Relaxed point defects in Na2CdGeS4 (Pmn21)

Each is one defect in a periodic cell, named by the atoms that it adds and removes. Nearby atoms may have rearranged, and its site needn't be the most stable one. Unless it was free, the lattice is the bulk crystal's, which may come from another functional.

One S vacancy (Cd8Ge8Na16S31), relaxed in HSE06:
63
Lattice="7.8533 7.714 -6.7139 7.8533 -7.714 -6.7139 -7.8533 -7.714 -6.7139" pbc="T T T"
S 5.767 -6.177 -17.54
Cd 7.853 -4.553 -17.296
Na 5.822 -8.922 -16.927
S 7.853 -4.51 -14.664
S 3.934 -5.097 -14.611
S 6.042 -1.412 -14.327
S 9.665 -1.412 -14.327
S 1.813 -1.483 -14.151
S 13.893 -1.483 -14.151
S 6.048 -9.173 -14.139
Ge 7.853 -2.542 -13.663
S 1.732 -9.288 -13.646
Na 6.045 -6.392 -13.637
Cd 3.979 -2.81 -13.55
Cd 11.728 -2.81 -13.55
Cd 3.965 -10.583 -13.484
Na 1.906 -6.474 -13.54
Ge 0 -10.668 -12.994
S 7.853 -2.597 -11.43
S 0 -2.606 -11.29
S 3.984 -3.007 -10.97
S 11.723 -3.007 -10.97
S 3.965 -10.807 -10.924
S -2.114 -6.2 -10.813
S 2.114 -6.2 -10.813
S 5.735 -6.222 -10.85
S 2.087 1.537 -10.826
S 5.726 1.362 -10.691
S 9.981 1.362 -10.691
Na -2.038 -8.957 -10.438
Na 2.038 -8.957 -10.438
Na 5.856 -8.947 -10.187
Ge 3.935 -5.07 -10.177
Cd 0 -4.841 -10.153
Cd 7.853 -4.827 -10.23
Na 2.032 -1.208 -10.213
Cd 7.853 2.795 -10.161
Ge 3.929 2.574 -10.108
Ge 11.778 2.574 -10.108
Na 5.925 -1.397 -9.844
Na 9.782 -1.397 -9.844
S -3.926 -5.078 -7.962
S 3.926 -5.078 -7.962
S 3.919 2.617 -7.897
S 7.853 -4.717 -7.674
S 0 -4.673 -7.596
S 7.853 3.042 -7.605
S 1.805 -1.459 -7.426
Na -5.949 -6.486 -6.88
Na 5.949 -6.486 -6.88
S 6.121 -1.574 -6.933
Na 1.808 1.322 -6.923
Na -1.93 -6.47 -6.768
Na 1.93 -6.47 -6.768
Cd 3.888 -2.869 -6.77
Ge 0 -2.62 -6.79
Na 5.948 1.24 -6.826
Ge 7.853 5.093 -6.789
S 0 -2.673 -4.577
S 3.888 -3.093 -4.21
S 2.118 1.492 -4.136
Na 1.997 -1.233 -3.474
Ge 3.918 2.644 -3.463
